Relaxed point defects in Y3CaInMgSe8 (Pmc21)

Each is one defect in a periodic cell, named by the atoms that it adds and removes. Nearby atoms may have rearranged, and its site needn't be the most stable one. Unless it was free, the lattice is the bulk crystal's, which may come from another functional.

Ca in place of one Se atom (Ca5In4Mg4Se31Y12, charge +2), relaxed in r2SCAN+rVV10:
56
Lattice="8.2673 -6.8252 0 8.2673 6.8252 0 0 0 14.1457" pbc="T T T"
Se 12.269 -3.352 1
Se 4.121 -3.346 0.971
In 8.309 -5.611 1.177
Se 8.244 -3.075 1.231
Se 8.203 3.556 1.192
In 8.948 0.959 1.63
Se 1.977 -0.021 2.349
Se 6.324 0.068 2.328
Se 14.39 0.092 2.26
Ca 12.318 -1.603 3.218
Y 4.181 1.575 3.261
Y 12.519 2.136 3.348
Ca 8.233 5.047 3.705
Ca 8.096 -1.74 3.802
Se 10.473 -3.324 4.661
Se 10.4 3.372 4.669
Se 5.907 3.493 4.698
Se 6.075 -3.383 4.841
Se 12.303 0.227 5.561
Se 4.06 0.253 5.741
Mg 4.024 -2.237 5.936
Se 8.199 0.101 5.983
Se 16.433 0.068 5.969
Mg 12.306 -2.248 6.233
Y 10.257 -5.102 6.965
Y 6.109 1.722 7.018
Y 10.276 1.747 6.988
Y 14.355 1.694 7.069
Se 8.188 -3.637 8.223
Se 12.307 3.332 8.172
In 8.197 -1.098 8.341
Se 4.046 3.221 8.299
Se 8.198 3.181 8.253
In 8.273 5.71 8.323
Se 10.324 0.025 9.321
Se 14.431 0.028 9.38
Se 2.025 0.089 9.363
Se 6.159 0.088 9.402
Y 4.098 -1.724 10.432
Y 12.394 -1.708 10.413
Ca 8.171 -5.034 10.796
Ca 8.283 1.758 10.853
Se 10.421 -3.389 11.624
Se 6.113 3.543 11.7
Se 10.402 3.533 11.722
Se 6.117 -3.219 11.762
Mg 4.165 2.294 12.747
Mg 12.412 2.328 12.774
Se 4.022 -0.181 12.851
Se 12.347 -0.208 12.873
Se 16.494 -0.027 13.056
Se 8.261 0.076 13.184
Y 10.199 -1.767 13.774
Y 6.201 5.064 14.018
Y 6.144 -1.539 14.094
Y 10.27 5.054 14.09

Ca in place of one Se atom (Ca5In4Mg4Se31Y12, charge +4), loosely relaxed in r2SCAN+rVV10:
56
Lattice="8.2673 -6.8252 0 8.2673 6.8252 0 0 0 14.1457" pbc="T T T"
Y 6.122 -1.81 0.089
Y 10.458 -1.485 0.382
Se 12.379 3.324 1.031
Se 12.391 -3.356 1.101
Se 8.379 -3.196 1.098
Se 8.214 3.654 1.133
In 8.301 -5.73 1.428
In 8.17 1.179 1.499
Se 2.102 -0.112 2.387
Se 6.108 -0.069 2.35
Se 14.443 -0.045 2.367
Se 10.248 0.069 2.586
Y 4.062 1.756 3.435
Y 12.447 1.81 3.418
Ca 8.242 -1.838 3.747
Ca 8.263 5.014 3.765
Se 6.11 -3.425 4.687
Se 6.102 3.306 4.663
Se 10.418 3.31 4.73
Se 10.395 -3.474 4.752
Mg 4.092 -2.266 5.803
Mg 12.421 -2.276 5.777
Se 4.175 0.227 5.843
Se 8.314 0.242 5.766
Se 12.475 0.228 5.799
Se 8.363 -6.693 5.921
Y 6.251 -5.043 6.933
Y 10.459 1.732 7.039
Y 6.195 1.786 6.994
Y 2.153 1.729 7.055
In 8.273 -1.135 7.838
Se 4.218 -3.455 8.128
Se 4.157 3.388 8.145
In 8.446 5.648 8.142
Se 8.33 3.136 8.307
Se 8.341 -3.626 8.489
Se 14.532 -0.048 9.168
Se 10.204 -0.16 9.444
Se 6.356 -0.056 9.388
Se 2.058 0.066 9.453
Y 12.623 -1.636 10.212
Y 4.103 -1.768 10.352
Ca 8.034 -5.48 10.811
Ca 8.159 -1.714 10.894
Ca 8.29 1.932 10.915
Se 6.002 3.511 11.749
Se 10.48 3.53 11.744
Se 6.147 -3.434 11.808
Se 12.256 -0.335 12.725
Se 4.178 -0.298 12.805
Mg 12.334 2.203 12.857
Se 8.302 -0.06 13.205
Se 8.318 6.773 13.194
Mg 4.779 2.012 13.323
Y 2.128 -1.754 14.135
Y 14.418 -1.623 14.099

Ca in place of one Se atom (Ca5In4Mg4Se31Y12, charge +3, atomic moments summing to 0.5 μB), relaxed in r2SCAN+rVV10:
56
Lattice="8.2673 -6.8252 0 8.2673 6.8252 0 0 0 14.1457" pbc="T T T"
Se 12.299 -3.349 0.996
Se 12.351 3.45 0.968
In 8.345 -5.606 1.186
Se 8.171 3.679 1.212
Se 8.263 -3.067 1.263
In 8.403 1.114 1.379
Se 14.417 0.121 2.255
Se 1.994 -0.036 2.356
Se 6.237 -0.03 2.364
Ca 12.454 -1.64 3.248
Y 4.116 1.608 3.314
Y 12.627 2.172 3.385
Ca 8.269 5.063 3.779
Ca 8.129 -1.779 3.856
Se 10.426 3.33 4.633
Se 10.512 -3.31 4.668
Se 5.958 3.451 4.711
Se 6.095 -3.335 4.918
Se 12.328 0.223 5.546
Se 4.055 0.249 5.755
Se 8.17 -6.734 5.99
Mg 3.989 -2.239 5.959
Se 8.197 0.09 5.99
Mg 12.36 -2.248 6.249
Y 10.265 -5.098 6.993
Y 6.113 1.698 7.043
Y 10.282 1.729 6.972
Y 14.358 1.694 7.106
Se 8.195 -3.633 8.23
Se 8.209 3.185 8.217
Se 12.29 3.318 8.183
Se 4.062 3.216 8.309
In 8.278 5.71 8.333
In 8.209 -1.102 8.355
Se 10.329 0.034 9.326
Se 14.44 0.021 9.401
Se 2.033 0.086 9.373
Se 6.181 0.089 9.429
Y 4.102 -1.718 10.406
Y 12.392 -1.704 10.394
Ca 8.185 -5.044 10.778
Ca 8.294 1.8 10.809
Se 10.448 -3.429 11.6
Se 6.113 -3.254 11.743
Se 6.136 3.573 11.705
Se 10.397 3.554 11.725
Mg 4.209 2.286 12.732
Mg 12.39 2.318 12.754
Se 4.069 -0.189 12.851
Se 12.281 -0.207 12.872
Se 8.245 0.017 13.123
Se 16.51 0.007 13.055
Y 10.215 -1.861 13.747
Y 14.434 -1.676 13.974
Y 6.118 -1.659 14.065
Y 10.293 5.099 14.06

Ca in place of one Se atom (Ca5In4Mg4Se31Y12, charge +1, atomic moments summing to 0.6 μB), relaxed in r2SCAN+rVV10:
56
Lattice="8.2673 -6.8252 0 8.2673 6.8252 0 0 0 14.1457" pbc="T T T"
Se 12.267 -3.376 0.987
Se 4.179 -3.325 0.959
Se 8.348 -2.891 1.24
Se 8.223 3.567 1.176
In 8.321 -5.556 1.324
In 8.97 0.974 1.641
Se 14.241 0.014 2.233
Se 6.347 0.126 2.346
Se 2.097 -0.147 2.37
Ca 12.226 -1.666 3.224
Y 4.142 1.544 3.26
Y 12.443 2.043 3.276
Ca 8.205 5.059 3.661
Ca 8.049 -1.739 3.815
Se 10.424 -3.364 4.7
Se 10.346 3.326 4.654
Se 5.889 3.484 4.709
Se 6.029 -3.446 4.754
Se 12.279 0.199 5.587
Mg 4 -2.266 5.843
Se 4.062 0.234 5.768
Se 8.198 0.085 6.005
Se 16.437 0.066 5.953
Mg 12.292 -2.272 6.235
Y 10.255 -5.121 6.988
Y 6.107 1.724 7.004
Y 10.282 1.743 6.994
Y 14.346 1.699 7.025
Se 12.318 3.363 8.127
Se 8.173 -3.656 8.237
Se 8.196 3.187 8.24
Se 4.043 3.207 8.308
In 8.256 5.718 8.311
In 8.196 -1.114 8.366
Se 10.317 0.029 9.332
Se 14.415 0.036 9.352
Se 2.013 0.072 9.376
Se 6.17 0.105 9.405
Y 4.125 -1.721 10.436
Y 12.396 -1.713 10.417
Ca 8.173 -5.07 10.844
Ca 8.286 1.804 10.848
Se 10.392 -3.347 11.624
Se 6.082 3.528 11.703
Se 10.454 3.519 11.718
Se 6.163 -3.183 11.761
Se 4.058 -0.178 12.84
Se 12.399 -0.184 12.829
Mg 4.115 2.302 12.751
Mg 12.473 2.347 12.785
Se 8.243 6.79 13.109
Se 8.292 0.158 13.169
Y 10.234 -1.69 13.772
Y 6.214 5.074 14.036
Y 6.217 -1.493 14.119
Y 10.283 5.079 14.093

Ca in place of one In atom (Ca5In3Mg4Se32Y12, charge -1), loosely relaxed in r2SCAN+rVV10:
56
Lattice="8.2673 -6.8252 0 8.2673 6.8252 0 0 0 14.1457" pbc="T T T"
Se 4.183 -3.417 1.032
Se 12.348 -3.414 1.031
Se 8.265 -2.943 1.162
Se 8.267 3.632 1.2
In 8.267 1.111 1.292
Ca 8.268 -5.613 1.571
Se 6.194 -0.031 2.351
Se 10.337 -0.031 2.356
Se 2.203 -0.27 2.458
Se 14.328 -0.266 2.455
Y 4.07 1.671 3.312
Y 12.462 1.671 3.311
Ca 8.266 -1.724 3.75
Ca 8.266 4.959 3.798
Se 6.145 -3.54 4.661
Se 10.387 -3.537 4.666
Se 6.092 3.233 4.663
Se 10.441 3.233 4.662
Mg 4.127 -2.321 5.7
Mg 12.406 -2.318 5.698
Se 4.123 0.192 5.811
Se 12.412 0.194 5.808
Se 8.265 -6.77 6.018
Se 8.267 0.043 6.051
Y 6.169 -5.093 7.029
Y 2.095 1.73 7.031
Y 6.154 1.717 7.02
Y 10.382 1.718 7.021
Se 4.14 -3.398 8.082
Se 12.396 -3.399 8.078
Se 8.266 -3.663 8.335
Se 8.268 3.192 8.252
In 8.264 -1.117 8.404
In 8.266 5.728 8.374
Se 2.059 0.071 9.432
Se 6.208 0.084 9.443
Se 10.325 0.079 9.439
Se 14.476 0.075 9.433
Y 4.135 -1.744 10.415
Y 12.401 -1.746 10.414
Ca 8.268 1.845 10.844
Ca 8.268 -5.099 10.951
Se 6.127 -3.266 11.729
Se 10.41 -3.268 11.731
Se 6.082 3.525 11.753
Se 10.454 3.525 11.75
Se 4.106 -0.188 12.817
Se 12.428 -0.186 12.816
Mg 4.098 2.322 12.841
Mg 12.438 2.324 12.84
Se 8.265 0.021 13.059
Se 8.27 6.747 13.188
Y 2.101 -1.707 14.134
Y 6.169 -1.659 14.081
Y 10.362 -1.655 14.081
Y 14.436 -1.704 14.134

Y in place of one Se atom (Ca4In4Mg4Se31Y13, charge +1), relaxed in r2SCAN+rVV10:
56
Lattice="8.2673 -6.8252 0 8.2673 6.8252 0 0 0 14.1457" pbc="T T T"
Se 4.201 -3.292 0.905
Se 12.342 -3.384 1.012
Se 8.238 3.628 1.113
Se 8.445 -2.86 1.214
In 9.014 1.047 1.621
In 8.312 -5.496 2.092
Se 13.832 0.018 2.09
Se 6.458 0.15 2.323
Se 2.428 -0.372 2.417
Y 12.17 2.031 3.155
Y 12.264 -1.791 3.257
Y 4.22 1.431 3.251
Ca 8.263 5.149 3.566
Ca 7.965 -1.815 3.809
Se 5.891 -3.533 4.61
Se 10.415 -3.379 4.703
Se 10.191 3.308 4.692
Se 5.882 3.551 4.707
Se 12.201 0.156 5.529
Mg 3.927 -2.288 5.743
Se 4.083 0.223 5.81
Se 16.431 0.072 5.913
Se 8.172 0.048 5.991
Mg 12.242 -2.258 6.314
Y 14.321 1.715 6.94
Y 10.246 -5.165 7.021
Y 6.112 1.694 7.039
Y 10.253 1.72 7.004
Se 12.309 3.37 8.058
Se 8.146 -3.699 8.247
Se 8.185 3.183 8.243
Se 4.034 3.164 8.325
In 8.228 5.718 8.272
In 8.18 -1.155 8.355
Se 10.307 -0.007 9.308
Se 14.387 0.045 9.282
Se 1.984 0.044 9.386
Se 6.194 0.112 9.419
Y 4.145 -1.735 10.407
Y 12.412 -1.717 10.398
Ca 8.324 1.819 10.86
Ca 8.177 -5.148 10.951
Se 10.428 -3.366 11.609
Se 6.19 -3.175 11.716
Se 6.128 3.57 11.689
Se 10.462 3.565 11.7
Se 12.412 -0.153 12.736
Mg 4.17 2.312 12.725
Se 4.151 -0.161 12.789
Mg 12.485 2.383 12.762
Se 8.359 0.181 13.176
Se 8.264 -6.602 13.467
Y 10.288 -1.687 13.734
Y 14.536 -1.635 13.979
Y 2.034 -1.616 14.061
Y 6.289 -1.52 14.105

Y in place of one Se atom (Ca4In4Mg4Se31Y13, charge +3), loosely relaxed in r2SCAN+rVV10:
56
Lattice="8.2673 -6.8252 0 8.2673 6.8252 0 0 0 14.1457" pbc="T T T"
Se 4.117 -3.337 0.936
In 8.332 -5.587 1.138
Se 12.28 -3.31 1.067
Se 8.227 -3.067 1.242
Se 8.2 3.566 1.197
In 8.958 0.978 1.628
Se 1.978 -0.01 2.326
Se 6.343 0.076 2.318
Se 14.362 0.068 2.257
Y 12.469 -1.691 3.312
Y 4.188 1.507 3.256
Y 12.462 2.142 3.294
Ca 8.297 5.057 3.7
Ca 8.091 -1.729 3.81
Se 10.529 -3.273 4.66
Se 10.391 3.362 4.667
Se 5.929 3.517 4.722
Se 6.064 -3.415 4.776
Se 12.283 0.203 5.513
Se 4.068 0.252 5.747
Mg 4.043 -2.25 5.9
Se 8.184 0.111 5.99
Se 16.438 0.07 5.956
Mg 12.283 -2.208 6.372
Y 10.261 -5.132 6.991
Y 14.361 1.709 7.035
Y 10.263 1.763 6.995
Y 6.101 1.681 7.09
Se 12.317 3.336 8.144
Se 8.191 -3.635 8.186
In 8.204 -1.103 8.343
Se 8.188 3.182 8.25
In 8.257 5.713 8.32
Se 4.036 3.176 8.355
Se 10.343 0.014 9.294
Se 14.398 0.021 9.338
Se 2.007 0.088 9.372
Se 6.178 0.075 9.436
Y 4.088 -1.729 10.415
Y 12.379 -1.708 10.445
Ca 8.154 -5.018 10.772
Ca 8.29 1.756 10.854
Se 10.394 -3.373 11.672
Se 6.112 -3.212 11.742
Se 6.101 3.525 11.705
Se 10.392 3.536 11.7
Mg 4.145 2.292 12.738
Mg 12.407 2.328 12.738
Se 4.009 -0.176 12.842
Se 12.354 -0.205 12.888
Se 16.481 -0.011 13.04
Se 8.26 0.098 13.194
Y 10.189 -1.727 13.81
Y 6.218 5.063 13.986
Y 6.141 -1.536 14.065
Y 10.26 5.049 14.059

Y in place of one Se atom (Ca4In4Mg4Se31Y13, charge +5), loosely relaxed in r2SCAN+rVV10:
56
Lattice="8.2673 -6.8252 0 8.2673 6.8252 0 0 0 14.1457" pbc="T T T"
In 7.546 1.452 0.842
Se 12.304 3.408 0.932
Se 12.333 -3.314 1.076
In 8.377 -5.592 1.186
Se 8.275 -3.057 1.313
Se 8.184 3.798 1.271
Se 1.978 -0.088 2.341
Se 14.413 0.113 2.27
Se 6.199 -0.051 2.353
Y 4.035 1.531 3.342
Y 12.66 -1.728 3.367
Y 12.679 2.215 3.363
Ca 8.165 -1.776 3.904
Ca 8.364 5.046 3.904
Se 10.479 3.295 4.625
Se 10.61 -3.229 4.68
Se 6.007 3.433 4.745
Se 6.127 -3.315 4.919
Se 12.347 0.207 5.489
Se 4.065 0.246 5.773
Se 8.204 -6.702 6.002
Mg 4.014 -2.249 5.97
Se 8.21 0.097 5.993
Mg 12.399 -2.187 6.423
Y 10.294 1.729 6.975
Y 10.295 -5.109 7.055
Y 6.128 1.631 7.122
Y 14.389 1.712 7.106
Se 8.219 -3.627 8.217
Se 8.218 3.196 8.168
Se 12.307 3.3 8.18
In 8.301 5.715 8.345
In 8.25 -1.106 8.356
Se 4.096 3.169 8.384
Se 10.384 0.015 9.304
Se 14.428 -0.012 9.369
Se 2.044 0.091 9.406
Se 6.225 0.058 9.469
Y 4.113 -1.723 10.378
Y 12.408 -1.711 10.429
Ca 8.166 -5.054 10.747
Ca 8.32 1.802 10.744
Se 10.403 -3.407 11.615
Se 6.089 -3.305 11.707
Se 10.364 3.58 11.684
Se 6.15 3.518 11.789
Mg 4.145 2.266 12.671
Mg 12.333 2.304 12.692
Se 4.133 -0.195 12.863
Se 12.24 -0.207 12.895
Se 8.255 -6.771 13.054
Se 8.235 -0.026 13.065
Y 10.227 -1.89 13.776
Y 14.437 -1.593 13.937
Y 6.103 -1.802 14.027
Y 10.323 5.123 13.982

Y in place of one Se atom (Ca4In4Mg4Se31Y13, charge +2, atomic moments summing to 0.6 μB), loosely relaxed in r2SCAN+rVV10:
56
Lattice="8.2673 -6.8252 0 8.2673 6.8252 0 0 0 14.1457" pbc="T T T"
Se 4.13 -3.358 0.965
Se 12.285 -3.29 1.053
In 8.369 -5.615 1.188
Se 8.265 -3.071 1.23
Se 8.208 3.592 1.185
In 8.931 0.988 1.67
Se 14.415 0.095 2.239
Se 2.056 -0.031 2.33
Se 6.315 0.07 2.336
Y 12.37 -1.573 3.272
Y 4.202 1.585 3.284
Y 12.328 1.907 3.26
Ca 8.275 5.082 3.683
Ca 8.021 -1.779 3.826
Se 5.992 -3.51 4.691
Se 10.502 -3.274 4.666
Se 10.339 3.339 4.667
Se 5.911 3.571 4.735
Se 12.287 0.19 5.642
Se 4.078 0.248 5.75
Mg 4.032 -2.27 5.816
Se 8.181 -6.751 5.957
Se 8.195 0.099 5.989
Mg 12.289 -2.226 6.352
Y 10.269 -5.128 6.986
Y 6.115 1.714 7.044
Y 14.348 1.718 6.998
Y 10.279 1.762 7.002
Se 12.329 3.375 8.112
Se 8.188 -3.641 8.189
In 8.199 -1.108 8.343
Se 8.198 3.174 8.275
In 8.249 5.706 8.309
Se 4.044 3.175 8.354
Se 10.32 0.021 9.325
Se 14.41 0.036 9.339
Se 2 0.081 9.368
Se 6.176 0.093 9.413
Y 4.103 -1.725 10.405
Y 12.393 -1.698 10.43
Ca 8.156 -5.023 10.778
Ca 8.284 1.758 10.872
Se 10.407 -3.369 11.656
Se 6.124 -3.202 11.745
Se 6.102 3.54 11.72
Se 10.418 3.53 11.698
Se 4.04 -0.175 12.833
Mg 4.147 2.302 12.757
Mg 12.427 2.34 12.769
Se 12.362 -0.195 12.869
Se 8.266 6.82 13.047
Se 8.261 0.095 13.212
Y 10.201 -1.725 13.791
Y 6.234 5.106 14.006
Y 6.145 -1.547 14.099
Y 10.295 5.045 14.069

Y in place of one Se atom (Ca4In4Mg4Se31Y13, charge +4, atomic moments summing to 0.5 μB), loosely relaxed in r2SCAN+rVV10:
56
Lattice="8.2673 -6.8252 0 8.2673 6.8252 0 0 0 14.1457" pbc="T T T"
Se 4.078 -3.368 0.942
In 8.36 -5.583 1.145
Se 12.308 -3.305 1.067
Se 8.167 3.698 1.22
Se 8.246 -3.06 1.272
In 8.422 1.138 1.358
Se 1.989 -0.025 2.328
Se 14.391 0.095 2.253
Se 6.269 -0.022 2.357
Y 12.586 -1.714 3.335
Y 4.13 1.53 3.298
Y 12.587 2.182 3.337
Ca 8.338 5.074 3.781
Ca 8.134 -1.77 3.864
Se 10.424 3.317 4.632
Se 10.58 -3.26 4.655
Se 5.98 3.477 4.734
Se 6.088 -3.359 4.866
Se 12.306 0.201 5.495
Se 4.059 0.249 5.757
Mg 4.006 -2.249 5.936
Se 8.169 -6.732 5.978
Se 8.179 0.102 5.994
Mg 12.331 -2.206 6.386
Y 10.267 -5.129 7.016
Y 10.265 1.744 6.979
Y 6.1 1.658 7.114
Y 14.364 1.709 7.08
Se 8.2 -3.632 8.196
Se 8.193 3.19 8.21
Se 12.295 3.318 8.162
In 8.259 5.716 8.333
In 8.214 -1.106 8.352
Se 4.047 3.174 8.364
Se 10.347 0.021 9.296
Se 14.405 0.015 9.364
Se 2.015 0.083 9.382
Se 6.197 0.072 9.461
Y 4.094 -1.726 10.397
Y 12.378 -1.706 10.426
Ca 8.165 -5.032 10.756
Ca 8.304 1.798 10.803
Se 10.419 -3.415 11.646
Se 6.112 -3.244 11.728
Se 10.392 3.55 11.705
Se 6.124 3.551 11.709
Mg 4.186 2.284 12.722
Mg 12.393 2.32 12.73
Se 4.057 -0.183 12.844
Se 12.287 -0.201 12.884
Se 16.5 0.016 13.039
Se 8.241 0.029 13.118
Y 10.205 -1.821 13.777
Y 14.446 -1.677 13.941
Y 6.11 -1.653 14.045
Y 10.288 5.091 14.029

Y in place of one Mg atom (Ca4In4Mg3Se32Y13, charge +1), loosely relaxed in r2SCAN+rVV10:
56
Lattice="8.2673 -6.8252 0 8.2673 6.8252 0 0 0 14.1457" pbc="T T T"
Se 12.402 3.353 1.036
Se 12.398 -3.3 1.086
Se 8.354 -3.19 1.223
Se 8.182 3.634 1.224
In 8.317 -5.725 1.338
In 8.218 1.1 1.339
Se 2.1 -0.106 2.355
Se 6.164 -0.105 2.352
Se 10.301 -0.051 2.388
Se 14.499 -0.05 2.381
Y 4.133 1.723 3.381
Y 12.4 1.738 3.366
Ca 8.262 -1.798 3.81
Ca 8.27 5.029 3.809
Se 6.109 -3.531 4.665
Se 10.427 -3.539 4.674
Se 6.106 3.286 4.672
Se 10.426 3.297 4.668
Mg 4.135 -2.304 5.749
Mg 12.399 -2.316 5.763
Se 4.133 0.206 5.793
Se 12.399 0.191 5.778
Se 8.292 -6.773 6.037
Se 8.238 0.052 6.036
Y 2.105 1.733 7.035
Y 6.16 1.733 7.035
Y 10.352 1.713 6.999
Y 14.446 1.713 6.999
Se 12.4 -3.409 8.129
Se 12.4 3.37 8.08
Se 8.262 -3.64 8.28
Se 8.27 3.184 8.283
In 8.227 -1.106 8.383
In 8.302 5.718 8.382
Se 10.295 0.086 9.427
Se 14.503 0.089 9.426
Se 2.091 0.078 9.455
Se 6.173 0.082 9.457
Y 12.399 -1.62 10.326
Y 4.133 -1.822 10.358
Ca 8.257 -5.042 10.842
Ca 8.273 1.784 10.844
Se 6.13 -3.319 11.738
Se 10.361 -3.168 11.707
Se 10.406 3.503 11.737
Se 6.168 3.652 11.71
Se 12.402 -0.176 12.818
Y 4.129 2.245 12.809
Mg 12.402 2.316 12.806
Se 4.135 -0.438 12.866
Se 0.067 -0.039 13.113
Se 8.203 -0.037 13.114
Y 6.208 -1.839 14.142
Y 10.346 -1.582 14.116
Y 14.455 -1.589 14.116
Y 10.329 4.986 14.141

Mg in place of one Se atom (Ca4In4Mg5Se31Y12, charge +2), relaxed in r2SCAN+rVV10:
56
Lattice="8.2673 -6.8252 0 8.2673 6.8252 0 0 0 14.1457" pbc="T T T"
Se 4.107 -3.319 0.969
Se 12.273 -3.229 1.134
In 8.273 -5.615 1.199
Se 8.216 -3.082 1.23
Se 8.196 3.593 1.178
In 8.946 1.014 1.657
Se 1.975 0.002 2.338
Se 14.317 -0.001 2.3
Se 6.335 0.076 2.342
Y 4.196 1.583 3.274
Y 12.407 2.017 3.275
Mg 12.631 -1.799 3.358
Ca 8.261 5.056 3.692
Ca 8.106 -1.767 3.812
Se 10.575 -3.259 4.59
Se 6.028 -3.462 4.716
Se 10.366 3.333 4.656
Se 5.977 3.476 4.725
Se 12.287 0.162 5.501
Se 4.067 0.24 5.744
Mg 4.031 -2.27 5.85
Se 8.184 -6.754 5.947
Se 8.176 0.087 5.992
Mg 12.341 -2.256 6.239
Y 10.267 -5.084 6.931
Y 10.279 1.722 6.977
Y 14.341 1.683 6.993
Y 6.102 1.701 7.065
Se 12.32 3.339 8.119
Se 8.171 -3.64 8.171
Se 4.031 3.219 8.311
Se 8.207 3.172 8.254
In 8.264 5.71 8.306
In 8.195 -1.106 8.352
Se 10.315 0.026 9.328
Se 14.412 0.025 9.337
Se 2.015 0.106 9.338
Se 6.166 0.087 9.429
Y 4.086 -1.719 10.407
Y 12.381 -1.707 10.438
Ca 8.165 -5.011 10.773
Ca 8.276 1.766 10.872
Se 10.404 -3.361 11.704
Se 6.088 3.54 11.737
Se 10.396 3.552 11.708
Se 6.108 -3.197 11.75
Se 4.017 -0.157 12.841
Mg 4.146 2.325 12.824
Mg 12.409 2.355 12.773
Se 12.346 -0.181 12.868
Se 16.465 0.007 13.063
Se 8.264 0.094 13.205
Y 10.21 -1.714 13.85
Y 6.185 5.098 14.038
Y 6.142 -1.517 14.094
Y 10.26 5.078 14.071

Mg in place of one Se atom (Ca4In4Mg5Se31Y12, charge +4), loosely relaxed in r2SCAN+rVV10:
56
Lattice="8.2673 -6.8252 0 8.2673 6.8252 0 0 0 14.1457" pbc="T T T"
Y 6.169 -1.818 0.075
Y 10.472 -1.536 0.32
Se 12.443 3.295 1.017
Se 12.412 -3.37 1.103
Se 8.397 -3.221 1.118
Se 8.247 3.63 1.122
In 8.334 -5.76 1.419
In 8.205 1.157 1.484
Se 6.137 -0.079 2.33
Se 2.128 -0.15 2.389
Se 14.481 -0.078 2.375
Se 10.275 0.02 2.538
Y 4.081 1.73 3.428
Y 12.476 1.769 3.415
Ca 8.253 -1.863 3.755
Ca 8.29 4.98 3.774
Se 6.123 -3.47 4.706
Se 10.414 -3.507 4.73
Se 6.122 3.274 4.662
Se 10.434 3.258 4.736
Mg 4.105 -2.3 5.809
Mg 12.433 -2.31 5.767
Se 4.194 0.2 5.841
Se 8.323 0.184 5.814
Se 12.457 0.191 5.823
Se 0.085 0.069 5.955
Y 6.251 -5.098 6.963
Y 2.147 1.708 7.035
Y 10.44 1.704 7.046
Y 6.21 1.768 6.992
In 8.262 -1.194 7.898
Se 12.471 3.328 8.137
Se 4.166 3.37 8.14
In 8.428 5.648 8.216
Se 8.334 3.124 8.323
Se 8.321 -3.673 8.443
Se 14.568 -0.012 9.297
Se 6.335 -0.055 9.417
Se 2.096 0.061 9.448
Se 10.086 -0.319 9.632
Y 12.625 -1.667 10.238
Y 4.116 -1.769 10.336
Ca 8.178 -5.369 10.836
Mg 7.91 -1.469 10.912
Ca 8.324 1.93 10.933
Se 6.295 -3.312 11.738
Se 10.549 3.491 11.745
Se 6.023 3.489 11.754
Se 12.311 -0.314 12.74
Se 4.2 -0.312 12.804
Mg 12.448 2.217 12.831
Se 8.326 -0.11 13.147
Se 8.347 6.751 13.179
Mg 4.827 1.985 13.347
Y 2.169 -1.779 14.13
Y 14.443 -1.637 14.095

Mg in place of one Se atom (Ca4In4Mg5Se31Y12, charge -2, atomic moments summing to 1.1 μB), loosely relaxed in r2SCAN+rVV10:
56
Lattice="8.2673 -6.8252 0 8.2673 6.8252 0 0 0 14.1457" pbc="T T T"
Y 6.206 4.974 0.018
Se 12.345 -3.377 0.973
Se 8.444 -3.062 1.031
In 8.196 -5.587 1.24
Se 4.001 -3.255 1.161
Se 8.306 3.795 1.256
In 8.248 1.13 1.442
Se 14.415 0.008 2.264
Se 1.973 0.053 2.322
Se 6.128 -0.222 2.372
Se 10.43 -0.171 2.373
Y 4.164 1.714 3.269
Y 12.328 1.735 3.358
Ca 8.286 -1.9 3.709
Ca 8.238 5.196 3.885
Se 10.428 -3.623 4.646
Se 6.119 3.266 4.589
Se 6.103 -3.603 4.672
Se 10.383 3.3 4.672
Mg 12.392 -2.361 5.679
Se 4.153 0.146 5.678
Mg 4.13 -2.357 5.761
Se 12.354 0.159 5.765
Se 8.298 -0.029 5.929
Se 8.199 6.669 6.333
Y 2.038 1.493 6.976
Y 14.449 1.588 7.01
Y 6.215 1.654 6.962
Y 10.322 1.726 7.033
Se 4.123 3.316 7.99
Se 12.4 3.383 8.1
Se 8.274 -3.67 8.156
Se 8.227 3.064 8.163
In 8.292 -1.137 8.295
Se 6.211 -0.053 9.379
Se 10.337 0.004 9.415
Se 2.401 0.295 9.507
Se 14.152 0.25 9.548
In 8.349 5.329 9.894
Y 12.418 -1.865 10.197
Y 4.086 -1.762 10.412
Ca 8.432 -4.917 10.71
Ca 8.227 1.7 10.751
Se 10.439 -3.141 11.732
Se 6.108 3.509 11.707
Se 10.271 3.609 11.776
Se 5.895 -3.588 11.909
Mg 13.779 0.606 12.066
Mg 4.088 2.332 12.771
Se 4.16 -0.2 12.856
Se 16.37 0.058 12.973
Se 8.207 -0.012 13.115
Mg 11.71 2.08 13.283
Y 10.597 -1.341 13.928
Y 6.157 -1.777 14.105
Y 2.022 -1.581 14.112

Mg in place of one Se atom (Ca4In4Mg5Se31Y12, charge +3, atomic moments summing to 0.5 μB), relaxed in r2SCAN+rVV10:
56
Lattice="8.2673 -6.8252 0 8.2673 6.8252 0 0 0 14.1457" pbc="T T T"
Se 12.328 3.462 0.959
Se 12.292 -3.21 1.137
In 8.309 -5.619 1.213
Se 8.161 3.696 1.198
Se 8.222 -3.084 1.261
In 8.39 1.132 1.396
Se 1.997 -0.016 2.345
Se 14.356 0.021 2.306
Se 6.225 -0.028 2.366
Y 4.126 1.631 3.318
Y 12.572 2.082 3.332
Mg 12.716 -1.784 3.376
Ca 8.305 5.061 3.766
Ca 8.151 -1.786 3.851
Se 10.607 -3.234 4.611
Se 10.414 3.29 4.616
Se 6.012 3.449 4.716
Se 6.08 -3.392 4.824
Se 12.33 0.164 5.485
Se 4.057 0.244 5.75
Mg 4.003 -2.261 5.889
Se 8.194 -6.735 5.97
Se 8.179 0.078 5.994
Mg 12.404 -2.25 6.254
Y 10.275 -5.074 6.962
Y 10.29 1.699 6.956
Y 6.109 1.681 7.073
Y 14.357 1.68 7.05
Se 12.3 3.319 8.137
Se 8.184 -3.636 8.198
Se 8.223 3.179 8.208
Se 4.057 3.215 8.317
In 8.281 5.71 8.32
In 8.211 -1.108 8.36
Se 10.326 0.032 9.331
Se 14.429 0.011 9.366
Se 2.03 0.107 9.352
Se 6.187 0.085 9.445
Y 4.09 -1.715 10.382
Y 12.383 -1.709 10.417
Ca 8.178 -5.03 10.766
Ca 8.283 1.81 10.816
Se 10.433 -3.408 11.683
Se 6.095 -3.24 11.729
Se 6.112 3.568 11.748
Se 10.383 3.575 11.706
Mg 12.373 2.336 12.745
Se 4.055 -0.169 12.841
Mg 4.191 2.313 12.817
Se 12.272 -0.185 12.863
Se 8.229 0.031 13.134
Se 16.474 0.033 13.067
Y 10.209 -1.805 13.82
Y 14.409 -1.647 14.002
Y 10.274 5.116 14.043
Y 6.101 -1.649 14.061
